Relaxed structures from a DFT study of the Ru vacancy on Si-terminated CsCl-type RuSi(210)

They can include metastable forms and reference structures, such as a clean host or a free molecule. Learned potentials proposed many of the starting structures, and made any amorphous part.

A slab (Ru41Si42), relaxed in r2SCAN with the first 36 atoms held:
83
Lattice="8.7413 -6.5153 0 8.7413 6.5153 0 0 0 23" pbc="T T F"
Ru 5.827 -3.909 6.5
Ru 8.741 -3.909 6.5
Ru 11.655 -3.909 6.5
Ru 5.827 2.606 6.5
Ru 8.741 2.606 6.5
Ru 11.655 2.606 6.5
Si 4.371 -1.955 7.152
Si 7.284 -1.955 7.152
Si 10.198 -1.955 7.152
Si 13.112 -1.955 7.152
Si 7.284 4.561 7.152
Si 10.198 4.561 7.152
Ru 0 0 7.803
Ru 2.914 0 7.803
Ru 5.827 0 7.803
Ru 8.741 0 7.803
Ru 11.655 0 7.803
Ru 14.569 0 7.803
Si 7.284 -4.561 8.455
Si 10.198 -4.561 8.455
Si 4.371 1.955 8.455
Si 7.284 1.955 8.455
Si 10.198 1.955 8.455
Si 13.112 1.955 8.455
Ru 5.827 -2.606 9.106
Ru 8.741 -2.606 9.106
Ru 11.655 -2.606 9.106
Ru 5.827 3.909 9.106
Ru 8.741 3.909 9.106
Ru 11.655 3.909 9.106
Si 1.457 -0.652 9.758
Si 4.371 -0.651 9.758
Si 7.284 -0.651 9.758
Si 10.198 -0.651 9.758
Si 13.112 -0.651 9.758
Si 16.026 -0.651 9.758
Ru 8.741 -5.186 10.427
Ru 2.915 1.334 10.481
Ru 5.831 1.338 10.469
Ru 11.651 1.338 10.469
Ru 14.567 1.334 10.481
Ru 8.741 1.367 10.511
Si 4.388 -3.241 11.079
Si 7.283 -3.238 11.053
Si 10.199 -3.238 11.053
Si 13.095 -3.241 11.079
Si 7.286 3.284 11.071
Si 10.197 3.284 11.071
Ru 8.741 -1.292 11.646
Ru 2.917 -1.305 11.661
Ru 5.825 -1.307 11.664
Ru 11.657 -1.307 11.664
Ru 14.565 -1.305 11.661
Ru 8.741 5.253 11.673
Si 1.429 0.621 12.399
Si 16.054 0.621 12.399
Si 4.365 0.664 12.376
Si 7.278 0.652 12.368
Si 10.205 0.652 12.368
Si 13.118 0.664 12.376
Ru 8.741 -3.826 13.009
Ru 5.85 -3.81 13.121
Ru 11.632 -3.81 13.121
Ru 5.814 2.703 13.077
Ru 11.669 2.703 13.077
Ru 8.741 2.818 13.185
Si 7.277 4.689 13.645
Si 10.205 4.689 13.645
Si 7.296 -1.914 13.719
Si 10.186 -1.914 13.719
Si 4.37 -1.933 13.753
Si 13.113 -1.933 13.752
Ru 2.912 -0.011 14.188
Ru 5.824 -0.007 14.18
Ru 8.741 0.024 14.168
Ru 11.659 -0.007 14.18
Ru 14.571 -0.01 14.188
Si 7.505 -4.966 14.776
Si 9.977 -4.966 14.777
Si 7.254 1.786 14.849
Si 10.228 1.786 14.849
Si 4.375 1.806 14.872
Si 13.107 1.806 14.872

A slab (Ru41Si42), relaxed in r2SCAN with the first 36 atoms held:
83
Lattice="8.7413 -6.5153 0 8.7413 6.5153 0 0 0 23" pbc="T T F"
Ru 5.827 -3.909 6.5
Ru 8.741 -3.909 6.5
Ru 11.655 -3.909 6.5
Ru 5.827 2.606 6.5
Ru 8.741 2.606 6.5
Ru 11.655 2.606 6.5
Si 4.371 -1.955 7.152
Si 7.284 -1.955 7.152
Si 10.198 -1.955 7.152
Si 13.112 -1.955 7.152
Si 7.284 4.561 7.152
Si 10.198 4.561 7.152
Ru 0 0 7.803
Ru 2.914 0 7.803
Ru 5.827 0 7.803
Ru 8.741 0 7.803
Ru 11.655 0 7.803
Ru 14.569 0 7.803
Si 7.284 -4.561 8.455
Si 10.198 -4.561 8.455
Si 4.371 1.955 8.455
Si 7.284 1.955 8.455
Si 10.198 1.955 8.455
Si 13.112 1.955 8.455
Ru 5.827 -2.606 9.106
Ru 8.741 -2.606 9.106
Ru 11.655 -2.606 9.106
Ru 5.827 3.909 9.106
Ru 8.741 3.909 9.106
Ru 11.655 3.909 9.106
Si 1.457 -0.652 9.758
Si 4.371 -0.651 9.758
Si 7.284 -0.651 9.758
Si 10.198 -0.651 9.758
Si 13.112 -0.651 9.758
Si 16.026 -0.651 9.758
Ru 2.912 1.305 10.368
Ru 11.657 1.305 10.368
Ru 8.732 -5.138 10.465
Ru 5.831 1.387 10.531
Ru 8.738 1.386 10.53
Ru 14.578 1.377 10.466
Si 4.421 -3.239 11.092
Si 7.284 -3.215 11.087
Si 10.148 -3.239 11.091
Si 13.079 -3.216 11.096
Si 10.231 3.299 11.096
Si 7.284 3.321 11.193
Ru 2.982 -1.288 11.638
Ru 11.587 -1.288 11.638
Ru 14.538 -1.242 11.576
Ru 8.772 5.273 11.576
Ru 5.849 -1.276 11.654
Ru 8.72 -1.276 11.654
Si 1.507 0.581 12.319
Si 13.062 0.58 12.319
Si 16.026 0.601 12.353
Si 4.349 0.699 12.413
Si 7.284 0.713 12.387
Si 10.22 0.699 12.413
Ru 11.605 -3.916 12.921
Ru 11.705 2.599 12.921
Ru 5.865 -3.794 13.094
Ru 8.704 -3.795 13.093
Ru 5.738 2.866 13.163
Ru 8.831 2.866 13.163
Si 4.345 -1.948 13.64
Si 10.224 -1.948 13.64
Si 7.285 -1.895 13.767
Si 14.517 -1.214 13.989
Si 8.794 5.302 13.989
Ru 2.798 -0.089 14.247
Ru 11.771 -0.089 14.247
Ru 5.803 0.056 14.193
Ru 8.767 0.056 14.193
Ru 16.026 0.576 14.623
Si 9.612 -5.336 14.716
Si 12.555 -2.503 14.695
Si 13.698 1.179 14.716
Si 7.285 1.878 14.693
Si 10.755 4.013 14.695
Si 4.171 1.726 15
Si 10.398 1.726 15

A slab (Ru41Si42), relaxed in r2SCAN with the first 36 atoms held:
83
Lattice="8.7413 -6.5153 0 8.7413 6.5153 0 0 0 23" pbc="T T F"
Ru 5.827 -3.909 6.5
Ru 8.741 -3.909 6.5
Ru 11.655 -3.909 6.5
Ru 5.827 2.606 6.5
Ru 8.741 2.606 6.5
Ru 11.655 2.606 6.5
Si 4.371 -1.955 7.152
Si 7.284 -1.955 7.152
Si 10.198 -1.955 7.152
Si 13.112 -1.955 7.152
Si 7.284 4.561 7.152
Si 10.198 4.561 7.152
Ru 0 0 7.803
Ru 2.914 0 7.803
Ru 5.827 0 7.803
Ru 8.741 0 7.803
Ru 11.655 0 7.803
Ru 14.569 0 7.803
Si 7.284 -4.561 8.455
Si 10.198 -4.561 8.455
Si 4.371 1.955 8.455
Si 7.284 1.955 8.455
Si 10.198 1.955 8.455
Si 13.112 1.955 8.455
Ru 5.827 -2.606 9.106
Ru 8.741 -2.606 9.106
Ru 11.655 -2.606 9.106
Ru 5.827 3.909 9.106
Ru 8.741 3.909 9.106
Ru 11.655 3.909 9.106
Si 1.457 -0.652 9.758
Si 4.371 -0.651 9.758
Si 7.284 -0.651 9.758
Si 10.198 -0.651 9.758
Si 13.112 -0.651 9.758
Si 16.026 -0.651 9.758
Ru 8.751 -5.159 10.435
Ru 5.847 1.275 10.384
Ru 14.57 1.347 10.423
Ru 2.917 1.335 10.459
Ru 8.752 1.399 10.542
Ru 11.651 1.371 10.528
Si 4.387 -3.254 11.091
Si 7.309 -3.245 11.093
Si 10.19 -3.229 11.077
Si 13.062 -3.241 11.085
Si 7.273 3.308 11.109
Si 10.172 3.314 11.15
Ru 14.496 -1.268 11.628
Ru 8.699 5.272 11.599
Ru 2.922 -1.278 11.677
Ru 5.813 -1.338 11.685
Ru 8.709 -1.272 11.651
Ru 11.609 -1.302 11.656
Si 15.98 0.61 12.306
Si 1.445 0.663 12.319
Si 4.448 0.688 12.316
Si 13.126 0.636 12.398
Si 7.272 0.712 12.382
Si 10.192 0.671 12.386
Ru 5.819 2.656 12.906
Ru 8.73 -3.81 13.046
Ru 5.832 -3.916 13.06
Ru 11.606 -3.846 13.076
Ru 11.672 2.79 13.188
Ru 8.703 2.976 13.277
Si 13.119 -1.982 13.632
Si 4.528 -1.956 13.692
Si 7.296 -1.932 13.734
Si 10.124 -1.938 13.771
Si 10.609 4.828 13.888
Si 8.273 5.437 13.995
Ru 5.799 -0.001 14.192
Ru 11.643 -0.012 14.188
Ru 8.706 0.069 14.175
Ru 14.657 -0.11 14.25
Ru 1.325 0.502 14.57
Si 3.655 0.881 14.687
Si 7.784 -5.206 14.756
Si 10.164 1.809 14.814
Si 6.574 3.998 14.838
Si 13.215 1.687 14.858
Si 7.149 1.79 15.021

A slab (Ru41Si42), relaxed in r2SCAN with the first 36 atoms held:
83
Lattice="8.7413 -6.5153 0 8.7413 6.5153 0 0 0 23" pbc="T T F"
Ru 5.827 -3.909 6.5
Ru 8.741 -3.909 6.5
Ru 11.655 -3.909 6.5
Ru 5.827 2.606 6.5
Ru 8.741 2.606 6.5
Ru 11.655 2.606 6.5
Si 4.371 -1.955 7.152
Si 7.284 -1.955 7.152
Si 10.198 -1.955 7.152
Si 13.112 -1.955 7.152
Si 7.284 4.561 7.152
Si 10.198 4.561 7.152
Ru 0 0 7.803
Ru 2.914 0 7.803
Ru 5.827 0 7.803
Ru 8.741 0 7.803
Ru 11.655 0 7.803
Ru 14.569 0 7.803
Si 7.284 -4.561 8.455
Si 10.198 -4.561 8.455
Si 4.371 1.955 8.455
Si 7.284 1.955 8.455
Si 10.198 1.955 8.455
Si 13.112 1.955 8.455
Ru 5.827 -2.606 9.106
Ru 8.741 -2.606 9.106
Ru 11.655 -2.606 9.106
Ru 5.827 3.909 9.106
Ru 8.741 3.909 9.106
Ru 11.655 3.909 9.106
Si 1.457 -0.652 9.758
Si 4.371 -0.651 9.758
Si 7.284 -0.651 9.758
Si 10.198 -0.651 9.758
Si 13.112 -0.651 9.758
Si 16.026 -0.651 9.758
Ru 8.703 -5.201 10.386
Ru 2.926 1.308 10.375
Ru 5.832 1.309 10.41
Ru 14.541 1.309 10.41
Ru 8.732 1.382 10.502
Ru 11.633 1.363 10.51
Si 4.368 -3.248 11.088
Si 7.3 -3.229 11.094
Si 10.204 -3.212 11.069
Si 13.1 -3.245 11.081
Si 7.275 3.278 11.096
Si 10.195 3.278 11.11
Ru 8.755 -1.274 11.605
Ru 5.795 -1.305 11.654
Ru 11.685 -1.299 11.652
Ru 14.586 -1.308 11.66
Ru 2.88 -1.254 11.751
Ru 8.766 5.253 11.762
Si 1.447 0.841 12.116
Si 4.421 0.673 12.341
Si 7.259 0.602 12.369
Si 10.173 0.62 12.383
Si 13.113 0.639 12.381
Si 16.012 0.646 12.378
Ru 5.851 -3.903 12.979
Ru 11.68 -3.882 12.976
Ru 8.742 -3.835 12.972
Ru 5.854 2.631 12.987
Ru 8.738 2.695 13.195
Ru 11.678 2.725 13.187
Si 4.432 -1.972 13.634
Si 10.239 -2.027 13.725
Si 7.205 4.581 13.653
Si 13.121 -1.997 13.765
Si 10.197 4.468 13.882
Si 7.099 -2.106 14.133
Ru 5.745 -0.068 14.221
Ru 8.678 -0.124 14.174
Ru 11.624 -0.036 14.185
Ru 14.581 -0.026 14.183
Ru 1.371 0.177 14.19
Si 3.535 0.643 14.733
Si 7.194 1.709 14.806
Si 8 -5.621 14.856
Si 10.126 1.662 14.913
Si 13.033 1.758 14.934
Si 6.387 -4.015 15.587

A slab (Ru41Si42), relaxed in r2SCAN with the first 36 atoms held:
83
Lattice="8.7413 -6.5153 0 8.7413 6.5153 0 0 0 23" pbc="T T F"
Ru 5.827 -3.909 6.5
Ru 8.741 -3.909 6.5
Ru 11.655 -3.909 6.5
Ru 5.827 2.606 6.5
Ru 8.741 2.606 6.5
Ru 11.655 2.606 6.5
Si 4.371 -1.955 7.152
Si 7.284 -1.955 7.152
Si 10.198 -1.955 7.152
Si 13.112 -1.955 7.152
Si 7.284 4.561 7.152
Si 10.198 4.561 7.152
Ru 0 0 7.803
Ru 2.914 0 7.803
Ru 5.827 0 7.803
Ru 8.741 0 7.803
Ru 11.655 0 7.803
Ru 14.569 0 7.803
Si 7.284 -4.561 8.455
Si 10.198 -4.561 8.455
Si 4.371 1.955 8.455
Si 7.284 1.955 8.455
Si 10.198 1.955 8.455
Si 13.112 1.955 8.455
Ru 5.827 -2.606 9.106
Ru 8.741 -2.606 9.106
Ru 11.655 -2.606 9.106
Ru 5.827 3.909 9.106
Ru 8.741 3.909 9.106
Ru 11.655 3.909 9.106
Si 1.457 -0.652 9.758
Si 4.371 -0.651 9.758
Si 7.284 -0.651 9.758
Si 10.198 -0.651 9.758
Si 13.112 -0.651 9.758
Si 16.026 -0.651 9.758
Ru 8.746 -5.184 10.439
Ru 2.91 1.33 10.445
Ru 5.834 1.301 10.424
Ru 14.561 1.348 10.468
Ru 8.749 1.372 10.505
Ru 11.651 1.361 10.514
Si 4.378 -3.243 11.097
Si 7.319 -3.241 11.088
Si 10.223 -3.235 11.055
Si 13.081 -3.248 11.096
Si 7.272 3.284 11.063
Si 10.211 3.291 11.098
Ru 8.735 -1.279 11.643
Ru 8.732 5.224 11.635
Ru 2.921 -1.273 11.67
Ru 5.824 -1.317 11.684
Ru 11.662 -1.304 11.66
Ru 14.552 -1.276 11.677
Si 16.012 0.61 12.331
Si 4.394 0.682 12.329
Si 1.442 0.657 12.396
Si 7.283 0.678 12.37
Si 10.193 0.651 12.375
Si 13.1 0.69 12.396
Ru 8.808 -3.797 13.014
Ru 5.885 2.699 12.977
Ru 11.669 -3.881 13.058
Ru 5.897 -3.842 13.125
Ru 8.799 2.802 13.165
Ru 11.691 2.814 13.201
Si 7.274 4.583 13.623
Si 13.09 -1.985 13.741
Si 4.427 -1.889 13.665
Si 7.269 -1.895 13.727
Si 10.1 4.987 13.711
Si 10.226 -1.962 13.77
Ru 5.748 0.028 14.188
Ru 8.729 0.015 14.173
Ru 11.644 -0.003 14.18
Ru 14.59 -0.027 14.25
Si 7.609 -4.935 14.659
Ru 1.227 0.651 14.716
Si 3.558 0.83 14.717
Si 7.22 1.805 14.8
Si 10.205 1.786 14.863
Si 13.13 1.779 14.859
Si 8.058 5.928 15.515

A slab (Ru41Si42), relaxed in r2SCAN with the first 36 atoms held:
83
Lattice="8.7413 -6.5153 0 8.7413 6.5153 0 0 0 23" pbc="T T F"
Ru 5.827 -3.909 6.5
Ru 8.741 -3.909 6.5
Ru 11.655 -3.909 6.5
Ru 5.827 2.606 6.5
Ru 8.741 2.606 6.5
Ru 11.655 2.606 6.5
Si 4.371 -1.955 7.152
Si 7.284 -1.955 7.152
Si 10.198 -1.955 7.152
Si 13.112 -1.955 7.152
Si 7.284 4.561 7.152
Si 10.198 4.561 7.152
Ru 0 0 7.803
Ru 2.914 0 7.803
Ru 5.827 0 7.803
Ru 8.741 0 7.803
Ru 11.655 0 7.803
Ru 14.569 0 7.803
Si 7.284 -4.561 8.455
Si 10.198 -4.561 8.455
Si 4.371 1.955 8.455
Si 7.284 1.955 8.455
Si 10.198 1.955 8.455
Si 13.112 1.955 8.455
Ru 5.827 -2.606 9.106
Ru 8.741 -2.606 9.106
Ru 11.655 -2.606 9.106
Ru 5.827 3.909 9.106
Ru 8.741 3.909 9.106
Ru 11.655 3.909 9.106
Si 1.457 -0.652 9.758
Si 4.371 -0.651 9.758
Si 7.284 -0.651 9.758
Si 10.198 -0.651 9.758
Si 13.112 -0.651 9.758
Si 16.026 -0.651 9.758
Ru 8.723 -5.192 10.407
Ru 2.927 1.31 10.39
Ru 5.835 1.3 10.409
Ru 14.56 1.324 10.445
Ru 8.742 1.359 10.477
Ru 11.648 1.353 10.497
Si 4.383 -3.252 11.088
Si 7.302 -3.245 11.085
Si 10.213 -3.221 11.057
Si 13.083 -3.242 11.078
Si 7.278 3.282 11.072
Si 10.204 3.276 11.096
Ru 8.742 -1.286 11.639
Ru 2.923 -1.266 11.706
Ru 5.818 -1.316 11.676
Ru 11.678 -1.302 11.652
Ru 14.59 -1.291 11.686
Ru 8.782 5.265 11.765
Si 1.474 0.787 12.171
Si 15.987 0.617 12.347
Si 4.418 0.695 12.308
Si 7.259 0.639 12.368
Si 10.173 0.631 12.374
Si 13.101 0.648 12.378
Ru 11.65 -3.888 12.984
Ru 8.746 -3.818 12.999
Ru 5.844 2.652 12.961
Ru 5.85 -3.869 13.063
Ru 8.759 2.698 13.112
Ru 11.677 2.745 13.152
Si 4.462 -1.992 13.692
Si 10.204 -1.993 13.748
Si 7.224 -1.93 13.732
Si 7.188 4.472 13.677
Si 13.081 -2.016 13.78
Si 10.206 4.543 13.769
Ru 5.689 -0.016 14.19
Ru 8.685 -0.031 14.175
Ru 11.62 -0.027 14.171
Ru 14.524 -0.037 14.252
Ru 1.106 0.214 14.304
Si 3.4 0.579 14.627
Si 7.666 -5.086 14.671
Si 7.158 1.753 14.817
Si 10.167 1.738 14.87
Si 13.116 1.753 14.869
Si 7.985 5.711 15.531

A slab (Ru41Si42), relaxed in r2SCAN with the first 36 atoms held:
83
Lattice="8.7413 -6.5153 0 8.7413 6.5153 0 0 0 23" pbc="T T F"
Ru 5.827 -3.909 6.5
Ru 8.741 -3.909 6.5
Ru 11.655 -3.909 6.5
Ru 5.827 2.606 6.5
Ru 8.741 2.606 6.5
Ru 11.655 2.606 6.5
Si 4.371 -1.955 7.152
Si 7.284 -1.955 7.152
Si 10.198 -1.955 7.152
Si 13.112 -1.955 7.152
Si 7.284 4.561 7.152
Si 10.198 4.561 7.152
Ru 0 0 7.803
Ru 2.914 0 7.803
Ru 5.827 0 7.803
Ru 8.741 0 7.803
Ru 11.655 0 7.803
Ru 14.569 0 7.803
Si 7.284 -4.561 8.455
Si 10.198 -4.561 8.455
Si 4.371 1.955 8.455
Si 7.284 1.955 8.455
Si 10.198 1.955 8.455
Si 13.112 1.955 8.455
Ru 5.827 -2.606 9.106
Ru 8.741 -2.606 9.106
Ru 11.655 -2.606 9.106
Ru 5.827 3.909 9.106
Ru 8.741 3.909 9.106
Ru 11.655 3.909 9.106
Si 1.457 -0.652 9.758
Si 4.371 -0.651 9.758
Si 7.284 -0.651 9.758
Si 10.198 -0.651 9.758
Si 13.112 -0.651 9.758
Si 16.026 -0.651 9.758
Ru 8.703 -5.175 10.388
Ru 2.952 1.34 10.387
Ru 5.849 1.314 10.424
Ru 14.547 1.314 10.424
Ru 8.749 1.346 10.507
Ru 11.646 1.347 10.506
Si 4.377 -3.238 11.095
Si 7.29 -3.239 11.075
Si 10.198 -3.225 11.073
Si 13.106 -3.239 11.076
Si 7.278 3.277 11.096
Si 10.198 3.283 11.115
Ru 5.812 -1.297 11.672
Ru 8.728 -1.338 11.677
Ru 11.669 -1.337 11.676
Ru 14.585 -1.296 11.672
Ru 2.893 -1.245 11.73
Ru 8.764 5.27 11.732
Si 1.457 0.775 12.05
Si 4.418 0.671 12.342
Si 15.978 0.67 12.342
Si 7.264 0.645 12.373
Si 10.197 0.637 12.376
Si 13.131 0.645 12.373
Ru 5.826 -3.862 12.998
Ru 5.828 2.654 12.999
Ru 8.755 -3.932 13.064
Ru 11.639 -3.931 13.064
Ru 8.73 2.755 13.155
Ru 11.666 2.756 13.155
Si 4.454 -1.954 13.673
Si 7.202 4.563 13.672
Si 7.293 -1.975 13.755
Si 13.1 -1.975 13.755
Si 10.197 -1.979 13.884
Si 10.197 4.502 13.882
Ru 5.779 -0.032 14.208
Ru 8.729 0.001 14.167
Ru 11.665 0.002 14.166
Ru 14.613 -0.032 14.207
Ru 1.454 0.26 14.169
Si 8.003 -5.652 14.748
Si 3.648 0.862 14.747
Si 7.204 1.758 14.832
Si 13.192 1.759 14.833
Si 10.197 1.762 14.882
Si 10.198 -4.012 15.269
